Relaxed structures from a DFT study of an N dangling bond (backed by two Si) near the interface of nitrided SiO2 on Si0.75Ge0.25(110) strained to Si

They can include metastable forms and reference structures, such as a clean host or a free molecule. Learned potentials proposed many of the starting structures, and made any amorphous part.

A reaction's end (Ge24H5N8O68Si131, charge +1), relaxed in r2SCAN:
236
Lattice="10.8886 0 0 0 11.5491 0 -0.7137 -0.4219 31.6983" pbc="T T T"
Si 1.352 7.765 0.493
Si 2.522 5.637 0.66
Si 7.893 1.616 0.836
Si 8.028 5.517 0.922
Si 6.665 7.441 0.91
Si 2.813 9.534 0.863
Si 6.56 11.237 0.905
Si 7.981 9.37 1.01
Si 1.228 11.331 0.972
Si 2.334 1.867 1.059
Si 1.08 3.845 1.087
Si 6.389 3.89 1.163
H 6.679 2.324 1.547
Ge 10.812 7.6 2.605
Si 3.728 5.766 2.75
Si 9.35 1.771 2.766
Si 9.339 5.686 2.848
Si 3.777 1.731 2.916
Si 10.622 3.752 2.949
Ge 5.296 7.541 2.875
Si 3.951 9.51 2.88
Si 9.347 9.491 2.895
Si 5.244 11.428 2.864
Si 10.73 11.391 2.888
Ge 5.021 3.78 3.047
Si 7.937 1.801 4.693
Si 2.48 5.683 4.746
Si 1.125 7.575 4.732
Si 1.152 3.749 4.813
Si 6.621 3.756 4.832
Si 7.982 5.682 4.789
Ge 2.526 9.494 4.802
Ge 7.974 9.495 4.847
Si 6.588 11.446 4.789
Ge 2.478 1.775 4.889
Si 6.6 7.553 4.861
Si 1.097 11.403 4.86
Ge 9.282 1.789 6.698
Si 3.885 5.658 6.671
Si 9.325 5.693 6.72
Si 10.679 7.602 6.7
Ge 3.914 1.808 6.84
Si 5.281 3.761 6.763
Ge 10.701 3.757 6.772
Si 5.235 7.579 6.766
Si 3.899 9.505 6.77
Si 9.312 9.496 6.817
Si 5.281 11.405 6.764
Si 10.659 11.396 6.772
Si 1.141 7.608 8.648
Si 7.941 1.797 8.691
Si 1.159 3.711 8.736
Si 6.599 3.718 8.693
Ge 2.523 5.662 8.651
Ge 7.959 5.671 8.68
Si 6.571 7.608 8.712
Si 2.538 9.488 8.692
Si 7.962 9.502 8.741
Ge 1.15 11.429 8.721
Si 6.611 11.418 8.71
Si 2.522 1.822 8.777
Si 9.307 1.794 10.623
Ge 5.231 3.737 10.647
Si 3.883 5.693 10.61
Si -0.169 7.632 10.625
Si 5.235 7.595 10.646
Si -0.221 -0.119 10.68
Ge 5.225 -0.13 10.681
Si 3.838 1.807 10.71
Si -0.187 3.686 10.652
Ge 9.369 5.667 10.665
Si 3.845 9.474 10.651
Si 9.322 9.511 10.666
Si 7.944 1.794 12.547
Ge 2.487 5.673 12.54
Si 1.169 -0.126 12.585
Si 1.146 3.692 12.582
Si 6.598 3.694 12.594
Ge 7.936 5.667 12.642
Si 1.123 7.632 12.594
Si 6.551 7.602 12.591
Si 2.528 9.515 12.599
Ge 7.965 9.511 12.649
Si 6.585 -0.096 12.664
Si 2.525 1.785 12.662
Ge 9.284 1.802 14.515
Si -0.24 3.747 14.468
Si 5.232 3.669 14.491
Ge 3.929 5.656 14.503
Si -0.219 7.598 14.542
Si 5.258 7.645 14.537
Si 3.898 9.557 14.529
Ge -0.175 -0.15 14.555
Si 5.289 -0.117 14.65
Si 3.864 1.765 14.626
Si 9.337 5.672 14.576
Si 9.315 9.493 14.633
Si 1.103 3.729 16.354
Si 6.535 3.695 16.407
Si 2.494 5.599 16.381
Ge 1.272 7.622 16.415
Si 6.663 7.666 16.425
Si 2.42 1.818 16.517
Ge 7.929 1.79 16.543
Ge 7.907 5.646 16.509
Si 2.583 9.596 16.466
Si 1.104 -0.131 16.567
Si 8.073 9.519 16.642
Si 6.586 -0.197 16.676
Si 3.919 5.648 18.191
Si 5.22 7.57 18.223
Si 5.21 3.724 18.31
Si -0.16 3.782 18.301
Si 9.431 5.708 18.324
Si -0.016 7.515 18.379
Si -0.25 -0.068 18.544
Si 3.743 1.792 18.45
Si 9.344 1.877 18.457
Si 3.801 9.389 18.471
Si 5.074 -0.099 18.559
Si 9.475 9.391 18.614
O 0.968 3.985 19.506
O 6.333 4.015 19.52
H 8.481 1.942 19.67
O 3.193 5.86 19.654
O 5.973 7.456 19.68
O 2.738 8.918 19.658
O 0.732 0.219 19.832
O 9.051 5.944 19.937
N 0.647 7.103 19.987
O 8.621 9.05 19.99
O 5.635 0.418 20.078
N 3.161 1.426 20.114
Si 1.849 8.082 20.754
Si 1.664 1.053 20.85
Si 4.622 1.299 21.046
Si 10.281 6.348 20.961
Si 1.056 3.92 21.132
Si 6.004 4.051 21.117
Si 3.445 5.694 21.249
O 4.964 2.852 21.34
Si 5.922 7.145 21.262
O 0.889 2.347 21.483
N 5.191 5.559 21.538
Si 8.546 8.469 21.512
O 1.107 9.252 21.611
O 2.517 4.427 21.662
N -0.219 4.885 21.804
O 7.425 7.33 21.753
O 7.344 3.584 21.919
N 2.819 7.173 21.914
O 9.84 7.579 21.932
O 2.01 0.129 22.118
O 5.14 8.313 22.081
O 8.304 9.769 22.418
O 4.676 0.654 22.52
O 8.241 0.917 22.543
Si 1.716 10.234 22.734
Si 7.809 2.441 23
Si 3.809 8.14 22.988
O 3.087 9.556 23.272
Si 10.019 4.505 23.366
Si 8.046 11.041 23.353
O 9.184 3.107 23.577
Si 5.516 0.772 23.896
O 6.479 2.123 23.942
O 9.009 5.668 23.86
O 0.675 10.43 23.922
O 6.539 11.059 23.963
O 0.492 4.47 24.263
O 4.241 7.574 24.451
O 9.058 10.887 24.599
O 6.767 6.856 24.708
O 4.415 0.692 25.096
Si -0.334 10.636 25.131
Si 8.173 6.171 25.154
Si 5.351 6.988 25.476
Si 0.934 5.206 25.62
O 0.794 6.839 25.581
O 4.849 5.527 25.904
O 9.05 7.315 25.888
O 0.055 0.415 25.982
O 2.401 4.67 26.051
H 7.886 5.05 26.058
O -0.205 9.324 26.085
Si -0.359 7.734 26.348
Si 4.135 -0.068 26.493
O 4.931 10.097 26.49
O -0.221 4.775 26.679
Si 3.841 4.7 26.815
O 5.579 7.738 26.913
O 2.604 11.102 26.922
O 4.624 3.285 27.017
Si -0.427 0.815 27.466
O 8.963 0.2 27.632
Si 5.615 9.183 27.619
O 4.757 0.8 27.707
O -0.423 2.396 27.721
O 7.123 9.729 27.848
O -0.234 7.444 27.943
Si -0.16 3.949 28.044
Si 4.831 2.293 28.272
O 3.611 5.321 28.305
Si 1.9 10.752 28.352
O 0.61 0.148 28.531
O 1.514 9.202 28.608
Si 8.195 10.682 28.567
O 1.288 4.184 28.703
O 9.63 4.55 29.074
O 4.808 9.214 29.059
O 6.19 2.32 29.166
Si 0.73 7.882 29.153
O 9.324 9.732 29.224
O 3.631 2.68 29.268
Si 2.353 5.23 29.328
O 1.809 6.731 29.471
O 2.973 11.064 29.549
O 7.436 0.008 29.713
O 8.592 2.397 29.994
Si 7.239 1.556 30.137
Si 4.006 10.005 30.238
Si 9.159 3.841 30.436
H 2.705 0.956 30.719
N -0.085 8.028 30.683
Si 9.67 9.32 30.741
Si 3.416 3.079 30.813
N 2.68 4.642 30.92
O 8.104 4.803 31.203
O 3.139 9.064 31.247
O 4.997 10.873 31.182
N 2.616 1.716 31.39
O -0.497 3.485 31.39
H 5.079 7.04 31.401
O 8.289 8.863 31.428
O 4.898 3.283 31.465
O -0.613 10.645 31.475

A reaction's end (Ge24H5N8O68Si131, charge +1), relaxed in r2SCAN:
236
Lattice="10.8886 0 0 0 11.5491 0 -0.7137 -0.4219 31.6983" pbc="T T T"
O 5.141 3.343 0.092
N 2.403 2.98 0.161
H 4.05 1.016 0.257
Si 1.276 7.902 0.494
Si 2.518 5.897 0.651
Si 1.129 4.06 0.751
Si 7.801 5.476 0.809
Si 7.755 1.768 0.863
Si 6.618 7.5 0.898
Si 2.813 9.57 0.891
Si 6.572 11.313 0.92
Si 7.942 9.422 1.024
Si 1.15 11.28 1.023
Si 2.515 1.597 1.133
Si 6.38 3.614 1.147
Ge 10.755 7.555 2.576
Si 9.332 1.771 2.684
Si 9.337 5.557 2.658
Si 10.774 3.648 2.75
Si 3.742 5.741 2.75
Ge 5.286 7.535 2.874
Si 3.938 9.497 2.912
Si 9.321 9.454 2.896
Si 5.29 11.366 2.897
Si 10.668 11.373 2.92
Si 3.914 1.71 3.001
Ge 5.11 3.786 3.071
Si 7.98 1.803 4.672
Si 1.158 3.733 4.736
Si 8.057 5.626 4.704
Si 2.49 5.663 4.733
Si 1.107 7.538 4.705
Si 6.64 7.499 4.828
Ge 2.498 9.466 4.807
Si 6.642 11.43 4.803
Ge 2.468 1.755 4.875
Si 6.65 3.742 4.876
Ge 7.986 9.458 4.861
Si 1.086 11.384 4.86
Ge 9.291 1.773 6.693
Ge 10.719 3.734 6.722
Si 3.893 5.636 6.666
Si 9.34 5.668 6.683
Si 5.266 7.542 6.741
Si 10.692 7.575 6.694
Si 3.921 9.474 6.749
Ge 3.929 1.789 6.824
Si 5.295 3.747 6.782
Si 9.33 9.468 6.823
Si 5.299 11.385 6.755
Si 10.662 11.378 6.78
Ge 2.537 5.645 8.648
Si 1.157 7.59 8.642
Si 7.95 1.781 8.688
Si 1.17 3.694 8.703
Si 6.606 3.7 8.709
Ge 7.973 5.649 8.654
Si 6.582 7.585 8.703
Si 2.564 9.464 8.683
Si 7.971 9.482 8.741
Ge 1.169 11.406 8.717
Si 6.62 11.4 8.709
Si 2.535 1.806 8.765
Si 9.319 1.779 10.618
Si -0.174 3.672 10.63
Si 3.893 5.679 10.612
Ge 9.381 5.652 10.648
Si -0.157 7.619 10.619
Si 5.249 7.578 10.643
Si 3.86 9.458 10.65
Si -0.207 -0.136 10.677
Ge 5.237 -0.143 10.683
Si 3.848 1.794 10.706
Ge 5.241 3.724 10.661
Si 9.332 9.497 10.667
Si 7.958 1.784 12.547
Ge 2.496 5.663 12.542
Si 1.18 -0.137 12.587
Si 1.154 3.682 12.572
Si 6.61 3.684 12.603
Ge 7.951 5.656 12.634
Si 1.132 7.623 12.594
Si 6.564 7.59 12.593
Si 2.54 9.503 12.6
Si 6.596 -0.104 12.669
Si 2.534 1.775 12.661
Ge 7.977 9.501 12.652
Ge 9.294 1.796 14.518
Si -0.228 3.74 14.467
Si 5.243 3.663 14.499
Ge 3.938 5.651 14.506
Si -0.21 7.593 14.545
Si 5.27 7.638 14.544
Si 3.908 9.55 14.534
Ge -0.165 -0.155 14.56
Si 3.873 1.76 14.63
Si 9.348 5.665 14.574
Si 9.323 9.489 14.641
Si 5.298 -0.122 14.659
Si 1.114 3.727 16.359
Si 6.546 3.692 16.416
Si 2.504 5.599 16.387
Ge 1.278 7.621 16.422
Si 6.668 7.664 16.442
Si 2.437 1.817 16.531
Ge 7.937 1.784 16.548
Ge 7.918 5.644 16.512
Si 2.588 9.596 16.471
Si 1.115 -0.129 16.573
Si 6.588 -0.198 16.695
Si 8.078 9.519 16.652
Si 3.927 5.651 18.201
Si 5.219 7.58 18.241
Si 5.224 3.732 18.322
Si -0.153 3.783 18.307
Si 9.44 5.711 18.33
Si -0.013 7.523 18.387
Si 3.758 1.8 18.474
Si 9.352 1.878 18.462
Si 3.796 9.396 18.482
Si -0.237 -0.063 18.553
Si 5.079 -0.098 18.592
Si 9.48 9.399 18.627
O 0.973 3.976 19.515
O 6.348 4.034 19.528
H 8.488 1.943 19.674
O 3.191 5.855 19.66
O 5.948 7.493 19.714
O 2.736 8.928 19.675
O 0.747 0.223 19.842
O 9.052 5.954 19.941
N 0.647 7.115 19.996
O 8.629 9.073 20.009
O 5.626 0.399 20.125
N 3.172 1.444 20.138
Si 1.847 8.09 20.77
Si 1.676 1.054 20.865
Si 10.28 6.359 20.967
Si 4.626 1.308 21.083
Si 1.059 3.918 21.142
Si 6.018 4.069 21.125
O 4.99 2.859 21.347
Si 3.445 5.693 21.255
Si 5.915 7.161 21.293
O 0.895 2.345 21.501
N 5.191 5.568 21.547
Si 8.546 8.49 21.53
O 1.111 9.252 21.644
O 2.522 4.423 21.67
N -0.216 4.892 21.805
O 7.423 7.352 21.766
O 7.36 3.619 21.933
N 2.814 7.169 21.921
O 9.837 7.589 21.941
O 2.042 0.117 22.119
O 5.134 8.306 22.146
O 8.3 9.787 22.445
O 8.221 0.946 22.529
O 4.668 0.702 22.578
Si 1.725 10.237 22.763
Si 7.821 2.47 23.009
Si 3.789 8.112 23.026
O 3.072 9.53 23.327
Si 10.026 4.526 23.372
Si 8.04 11.078 23.358
O 9.207 3.118 23.583
Si 5.527 0.825 23.947
O 8.999 5.676 23.86
O 0.684 10.491 23.942
O 6.502 2.168 23.968
O 6.54 11.102 23.991
O 0.502 4.529 24.268
O 4.194 7.481 24.475
O 9.067 10.971 24.593
O 6.736 6.816 24.718
Si -0.334 10.715 25.142
O 4.456 0.787 25.181
Si 8.17 6.186 25.156
Si 5.329 6.941 25.502
Si 0.926 5.288 25.618
O 0.776 6.92 25.575
O 9.027 7.375 25.844
O 0.057 0.49 26
O 4.886 5.472 26
O 2.384 4.758 26.081
H 7.927 5.081 26.09
O -0.24 9.395 26.086
Si -0.394 7.804 26.332
O 4.901 10.173 26.526
Si 4.117 0.015 26.563
O -0.228 4.861 26.671
Si 3.79 4.741 26.902
O 5.545 7.776 26.891
O 2.573 11.184 26.946
O 4.396 3.289 27.289
Si -0.437 0.913 27.478
O 8.955 0.282 27.615
Si 5.602 9.218 27.605
O -0.414 2.498 27.733
O 4.657 0.841 27.846
O 7.119 9.758 27.804
O -0.295 7.517 27.931
Si -0.207 4.062 28.049
O 3.565 5.46 28.34
Si 1.868 10.853 28.38
Si 4.574 2.284 28.546
Si 8.15 10.766 28.523
O 0.599 0.278 28.566
O 1.409 9.324 28.593
O 1.198 4.365 28.796
O 9.494 4.656 28.976
Si 0.65 8.001 29.138
O 4.798 9.225 29.052
O 9.28 9.84 29.221
Si 2.311 5.415 29.35
O 5.909 2.362 29.464
O 3.296 2.543 29.542
O 1.786 6.915 29.454
O 7.323 0.083 29.611
O 2.953 11.082 29.587
O 8.428 2.497 29.858
Si 7.146 1.58 30.199
Si 4.004 10.009 30.234
Si 8.933 3.959 30.309
N -0.157 8.116 30.673
Si 9.602 9.406 30.731
N 2.721 4.906 30.933
Si 3.061 3.224 31.003
O 7.824 4.884 31.028
O 5.012 10.851 31.184
O 10.134 3.699 31.341
O 3.11 9.103 31.26
H 2.852 0.475 31.357
H 5.006 7.161 31.41
O 8.23 8.951 31.421
O -0.639 10.706 31.482

A reaction's end (Ge24H5N8O68Si131, charge +1), relaxed in r2SCAN:
236
Lattice="10.8886 0 0 0 11.5491 0 -0.7137 -0.4219 31.6983" pbc="T T T"
O 5.185 3.343 0.075
N 2.445 2.952 0.159
Si 1.29 7.884 0.487
Si 1.15 4.036 0.733
Si 2.553 5.878 0.654
Si 7.807 5.496 0.818
Si 7.77 1.77 0.869
Si 6.589 7.498 0.913
Si 2.828 9.571 0.887
Si 6.543 11.348 0.911
Si 7.9 9.427 0.98
Si 6.404 3.617 1.146
Si 1.141 11.258 1.052
Si 2.421 1.623 1.212
Ge 10.755 7.555 2.566
Si 9.343 1.756 2.689
Si 10.789 3.626 2.746
Si 9.353 5.55 2.655
Si 3.752 5.725 2.759
Ge 5.278 7.53 2.893
Si 9.298 9.45 2.861
Si 3.936 9.496 2.917
Si 5.294 11.358 2.904
Si 3.917 1.704 2.976
Si 10.664 11.353 2.958
Ge 5.121 3.774 3.067
Si 7.987 1.794 4.676
Si 1.168 3.722 4.735
Si 8.068 5.615 4.7
Si 2.488 5.658 4.731
Si 1.105 7.537 4.699
Si 6.645 7.49 4.833
Ge 7.988 9.449 4.849
Ge 2.502 9.461 4.815
Si 6.643 11.424 4.808
Ge 2.481 1.746 4.877
Si 6.657 3.734 4.874
Si 1.092 11.379 4.881
Ge 9.294 1.766 6.698
Ge 10.724 3.725 6.72
Si 3.894 5.631 6.665
Si 9.345 5.662 6.681
Si 5.271 7.533 6.746
Si 10.695 7.569 6.692
Ge 3.938 1.782 6.826
Si 5.3 3.742 6.78
Si 3.928 9.466 6.753
Si 9.333 9.463 6.814
Si 5.306 11.377 6.762
Si 10.665 11.373 6.796
Ge 2.54 5.639 8.648
Si 1.16 7.585 8.641
Si 7.953 1.777 8.691
Si 1.174 3.688 8.702
Si 6.609 3.696 8.709
Ge 7.979 5.642 8.654
Si 6.587 7.578 8.706
Si 2.569 9.457 8.686
Si 7.976 9.476 8.737
Ge 1.175 11.4 8.727
Si 6.626 11.394 8.713
Si 2.538 1.8 8.765
Si 9.323 1.775 10.62
Si -0.169 3.666 10.63
Ge 9.386 5.647 10.648
Si 3.896 5.675 10.612
Si -0.153 7.614 10.619
Si 5.253 7.573 10.646
Si -0.204 -0.141 10.683
Si 3.853 1.789 10.705
Ge 5.245 3.72 10.66
Si 3.865 9.452 10.652
Si 9.336 9.491 10.664
Ge 5.241 11.401 10.685
Si 7.961 1.78 12.548
Ge 2.5 5.659 12.543
Si 1.184 -0.142 12.59
Si 1.159 3.678 12.572
Si 6.614 3.68 12.603
Ge 7.956 5.651 12.634
Si 1.136 7.618 12.594
Si 6.567 7.585 12.596
Si 2.544 9.499 12.601
Ge 7.98 9.497 12.65
Si 6.599 -0.109 12.67
Si 2.538 1.77 12.66
Ge 9.297 1.793 14.519
Si -0.223 3.736 14.468
Si 5.247 3.659 14.499
Ge 3.942 5.646 14.508
Si -0.205 7.589 14.544
Si 5.274 7.634 14.547
Si 3.912 9.546 14.535
Ge -0.162 -0.159 14.561
Si 3.877 1.756 14.628
Si 9.352 5.661 14.573
Si 9.326 9.484 14.638
Si 5.302 -0.126 14.659
Si 1.117 3.724 16.36
Si 6.55 3.689 16.416
Si 2.509 5.594 16.389
Ge 1.283 7.617 16.42
Si 6.672 7.659 16.445
Si 2.439 1.814 16.528
Ge 7.94 1.781 16.548
Ge 7.923 5.64 16.51
Si 2.591 9.592 16.47
Si 1.118 -0.132 16.573
Si 8.082 9.514 16.648
Si 6.592 -0.202 16.694
Si 3.929 5.648 18.204
Si 5.222 7.576 18.244
Si 5.228 3.73 18.321
Si -0.15 3.779 18.308
Si 9.444 5.707 18.328
Si -0.005 7.517 18.386
Si 3.761 1.797 18.469
Si 9.355 1.874 18.461
Si 3.801 9.391 18.48
Si -0.236 -0.068 18.552
Si 5.081 -0.101 18.589
Si 9.484 9.392 18.621
O 0.972 3.975 19.519
O 6.352 4.033 19.528
H 8.49 1.938 19.673
O 3.195 5.849 19.665
O 5.939 7.494 19.722
O 2.744 8.917 19.673
O 0.747 0.221 19.84
O 9.055 5.952 19.937
N 0.653 7.108 19.996
O 8.626 9.058 19.996
O 5.628 0.398 20.12
N 3.172 1.443 20.131
Si 1.854 8.082 20.77
Si 1.677 1.053 20.861
Si 10.282 6.357 20.965
Si 4.625 1.307 21.076
Si 1.055 3.916 21.146
Si 6.02 4.065 21.125
O 4.988 2.859 21.34
Si 3.447 5.688 21.261
Si 5.913 7.156 21.3
O 0.895 2.341 21.501
Si 8.543 8.483 21.52
N 5.193 5.562 21.552
O 1.115 9.248 21.633
O 2.518 4.421 21.675
N -0.222 4.891 21.807
O 7.424 7.343 21.764
O 7.361 3.611 21.931
N 2.82 7.166 21.927
O 9.837 7.589 21.935
O 2.048 0.114 22.112
O 5.138 8.298 22.162
O 8.289 9.787 22.421
O 8.229 0.942 22.537
O 4.664 0.701 22.57
Si 1.724 10.235 22.754
Si 7.822 2.466 23.012
Si 3.791 8.111 23.039
O 3.068 9.529 23.328
Si 10.017 4.533 23.376
Si 8.033 11.068 23.351
O 9.202 3.122 23.59
Si 5.522 0.82 23.939
O 8.983 5.681 23.861
O 0.669 10.488 23.918
O 6.498 2.162 23.965
O 6.532 11.095 23.976
O 0.496 4.542 24.267
O 4.193 7.498 24.497
O 9.05 10.93 24.59
O 6.736 6.855 24.752
Si -0.34 10.713 25.125
O 4.448 0.779 25.168
Si 8.173 6.212 25.163
Si 5.327 6.966 25.535
Si 0.934 5.294 25.616
O 0.792 6.927 25.577
O 9.047 7.401 25.826
O 0.029 0.517 25.948
O 4.893 5.487 26.012
O 2.393 4.76 26.07
H 7.937 5.114 26.108
O -0.21 9.411 26.091
Si -0.376 7.819 26.329
Si 4.119 0.001 26.549
O 4.944 10.183 26.523
O -0.216 4.864 26.672
Si 3.796 4.738 26.896
O 5.522 7.788 26.938
O 2.581 11.136 26.918
O 4.404 3.284 27.266
Si -0.453 0.914 27.436
O 8.946 0.271 27.596
Si 5.601 9.239 27.642
O -0.439 2.495 27.727
O 4.639 0.836 27.833
O 7.129 9.746 27.85
O -0.295 7.52 27.927
Si -0.21 4.058 28.046
O 3.562 5.44 28.34
Si 1.867 10.835 28.356
O 0.589 0.25 28.487
Si 4.572 2.28 28.526
Si 8.165 10.768 28.54
O 1.425 9.302 28.604
O 1.196 4.336 28.8
O 9.498 4.678 28.966
Si 0.656 7.982 29.138
O 4.794 9.31 29.084
O 9.306 9.858 29.245
O 5.909 2.356 29.44
Si 2.311 5.385 29.352
O 3.306 2.552 29.524
O 1.778 6.884 29.459
O 7.356 0.105 29.629
O 2.902 11.128 29.58
O 8.393 2.565 29.882
Si 7.141 1.603 30.204
Si 8.931 4.017 30.314
Si 3.965 10.102 30.25
H -0.022 1.302 30.432
N -0.164 8.076 30.671
Si 9.571 9.343 30.741
H -0.686 1.28 30.753
N 2.732 4.877 30.934
Si 3.096 3.192 31.001
O 7.834 4.954 31.034
O 4.924 10.98 31.219
O 10.144 3.782 31.347
O 3.116 9.13 31.259
H 4.966 7.123 31.431
O 8.169 8.874 31.364
O -0.712 10.588 31.598

A reaction's end (Ge24H5N8O68Si131, charge +1), relaxed in r2SCAN:
236
Lattice="10.8886 0 0 0 11.5491 0 -0.7137 -0.4219 31.6983" pbc="T T T"
Si 1.331 7.78 0.481
Si 2.574 5.711 0.648
H 1.475 1.081 0.739
Si 7.765 1.768 0.838
Si 7.996 5.509 0.942
Si 6.663 7.449 0.907
Si 2.854 9.507 0.855
Si 6.566 11.329 0.893
Si 7.931 9.404 0.978
Si 1.089 11.096 1.036
Si 6.542 3.705 1.125
Si 1.07 3.997 1.102
Si 2.543 2.194 1.195
Ge 10.805 7.608 2.611
Si 9.305 1.799 2.693
Si 3.774 5.715 2.746
Si 9.324 5.704 2.847
Ge 5.308 7.512 2.874
Si 3.959 9.479 2.893
Si 9.315 9.488 2.868
Si 5.27 11.38 2.863
Si 10.659 11.415 2.949
Si 3.848 1.694 3.034
Ge 5.114 3.741 2.976
Si 10.604 3.765 2.951
Si 7.956 1.806 4.677
Si 2.496 5.67 4.727
Si 1.135 7.566 4.726
Si 6.624 3.747 4.832
Si 1.145 3.755 4.811
Si 7.985 5.679 4.797
Ge 2.522 9.486 4.807
Ge 7.973 9.485 4.844
Si 6.603 11.447 4.793
Ge 2.458 1.777 4.929
Si 6.598 7.545 4.867
Si 1.094 11.395 4.876
Ge 9.281 1.783 6.694
Si 3.885 5.652 6.668
Si 9.323 5.688 6.727
Si 10.685 7.59 6.698
Si 5.285 3.759 6.761
Ge 10.698 3.752 6.776
Si 5.234 7.575 6.77
Si 3.904 9.505 6.772
Si 9.317 9.484 6.812
Si 5.288 11.404 6.765
Si 10.655 11.389 6.785
Ge 3.917 1.806 6.861
Ge 2.525 5.658 8.65
Si 1.144 7.604 8.648
Si 7.943 1.794 8.689
Si 1.159 3.708 8.738
Si 6.599 3.714 8.693
Ge 7.959 5.668 8.686
Si 6.569 7.603 8.716
Si 2.541 9.485 8.694
Si 7.963 9.496 8.738
Ge 1.151 11.424 8.729
Si 6.615 11.414 8.711
Si 2.521 1.819 8.791
Si 9.307 1.792 10.623
Ge 5.233 3.734 10.649
Si 3.884 5.689 10.61
Si -0.168 7.629 10.625
Si 5.235 7.592 10.649
Si -0.223 -0.123 10.684
Ge 5.228 -0.134 10.683
Si 3.841 1.804 10.72
Si -0.187 3.684 10.654
Ge 9.37 5.664 10.67
Si 3.847 9.471 10.653
Si 9.322 9.507 10.666
Si 7.945 1.792 12.548
Ge 2.488 5.671 12.541
Si 1.169 -0.128 12.588
Si 1.147 3.69 12.585
Si 6.599 3.693 12.596
Ge 7.937 5.665 12.646
Si 1.125 7.63 12.595
Si 6.552 7.599 12.594
Si 2.529 9.513 12.601
Si 6.587 -0.098 12.666
Si 2.525 1.782 12.668
Ge 7.967 9.508 12.65
Ge 9.285 1.801 14.517
Si -0.239 3.746 14.471
Si 5.232 3.668 14.492
Ge 3.929 5.655 14.504
Si -0.217 7.597 14.543
Si 5.258 7.644 14.539
Si 3.899 9.556 14.53
Ge -0.175 -0.151 14.557
Si 3.865 1.764 14.63
Si 9.339 5.671 14.579
Si 9.316 9.492 14.635
Si 5.29 -0.118 14.653
Si 1.104 3.729 16.357
Si 6.537 3.695 16.408
Si 2.495 5.599 16.383
Ge 1.272 7.622 16.418
Si 6.664 7.666 16.427
Si 2.421 1.818 16.521
Ge 7.929 1.789 16.544
Ge 7.909 5.646 16.512
Si 2.583 9.595 16.467
Si 1.106 -0.131 16.568
Si 8.074 9.518 16.645
Si 6.587 -0.197 16.679
Si 3.921 5.649 18.192
Si 5.221 7.572 18.224
Si 5.213 3.727 18.311
Si -0.16 3.783 18.304
Si 9.431 5.708 18.328
Si -0.017 7.516 18.382
Si -0.249 -0.066 18.544
Si 3.747 1.795 18.451
Si 9.344 1.877 18.458
Si 3.801 9.39 18.471
Si 5.076 -0.098 18.562
Si 9.476 9.393 18.619
O 0.967 3.986 19.51
O 6.336 4.019 19.521
H 8.482 1.941 19.671
O 3.193 5.859 19.654
O 5.975 7.459 19.681
O 2.737 8.917 19.656
O 0.736 0.224 19.83
O 9.051 5.944 19.941
N 0.646 7.103 19.989
O 8.624 9.057 19.998
O 5.635 0.418 20.082
N 3.165 1.433 20.113
Si 1.669 1.057 20.847
Si 1.847 8.083 20.754
Si 4.624 1.302 21.049
Si 10.28 6.349 20.965
Si 1.057 3.921 21.136
Si 6.006 4.055 21.119
Si 3.445 5.695 21.25
O 4.967 2.855 21.341
Si 5.922 7.149 21.264
O 0.892 2.347 21.485
N 5.191 5.562 21.538
Si 8.546 8.473 21.518
O 1.107 9.255 21.608
O 2.518 4.428 21.664
N -0.218 4.886 21.808
O 7.424 7.334 21.756
O 7.346 3.588 21.921
N 2.818 7.175 21.912
O 9.839 7.581 21.936
O 2.025 0.129 22.108
O 5.137 8.317 22.08
O 8.301 9.77 22.429
O 4.678 0.659 22.524
O 8.234 0.919 22.544
Si 1.718 10.239 22.728
Si 7.807 2.443 23.003
Si 3.806 8.141 22.987
O 3.082 9.556 23.275
Si 10.018 4.503 23.369
Si 8.043 11.046 23.361
O 9.184 3.104 23.578
Si 5.513 0.78 23.904
O 6.478 2.13 23.946
O 9.002 5.664 23.857
O 0.671 10.455 23.906
O 6.537 11.067 23.974
O 0.488 4.465 24.269
O 4.237 7.57 24.447
O 9.06 10.899 24.603
O 6.768 6.871 24.711
O 4.408 0.708 25.102
Si -0.328 10.652 25.125
Si 8.176 6.185 25.15
Si 5.348 6.988 25.473
Si 0.943 5.206 25.62
O 0.809 6.841 25.566
O 4.858 5.52 25.892
O 9.064 7.335 25.86
O 0.067 0.427 25.979
O 2.41 4.661 26.045
H 7.893 5.075 26.07
O -0.183 9.334 26.067
Si -0.344 7.744 26.323
Si 4.127 -0.053 26.5
O 4.911 10.105 26.477
O -0.213 4.797 26.688
Si 3.855 4.691 26.807
O 5.556 7.743 26.911
O 2.598 11.123 26.943
O 4.65 3.285 27.023
Si -0.431 0.832 27.458
O 8.969 0.192 27.608
Si 5.604 9.195 27.602
O 4.757 0.802 27.716
O -0.432 2.414 27.704
O 7.118 9.729 27.812
O -0.228 7.457 27.918
Si -0.159 3.961 28.048
Si 4.871 2.295 28.284
O 3.619 5.328 28.289
Si 1.889 10.784 28.372
O 0.595 0.177 28.543
Si 8.193 10.676 28.537
O 1.495 9.235 28.631
O 1.297 4.19 28.698
O 4.804 9.25 29.048
O 9.648 4.56 29.096
Si 0.726 7.892 29.133
O 6.233 2.293 29.164
O 9.315 9.704 29.191
O 3.673 2.703 29.281
Si 2.356 5.252 29.304
O 1.823 6.758 29.434
O 2.954 11.097 29.577
O 7.456 -0.015 29.695
O 8.63 2.39 29.985
Si 7.281 1.53 30.162
Si 4.007 10.036 30.229
Si 9.174 3.832 30.453
N -0.117 7.984 30.658
Si 9.591 9.228 30.698
Si 3.517 3.181 30.808
H 2.895 0.999 30.918
N 2.692 4.697 30.902
O 8.146 4.793 31.249
O 3.143 9.073 31.23
O 4.971 10.914 31.184
O 4.973 3.449 31.434
O -0.456 3.46 31.388
H 5.048 7.049 31.418
O 8.202 8.785 31.365
N 2.743 1.832 31.482
O -0.709 10.511 31.529
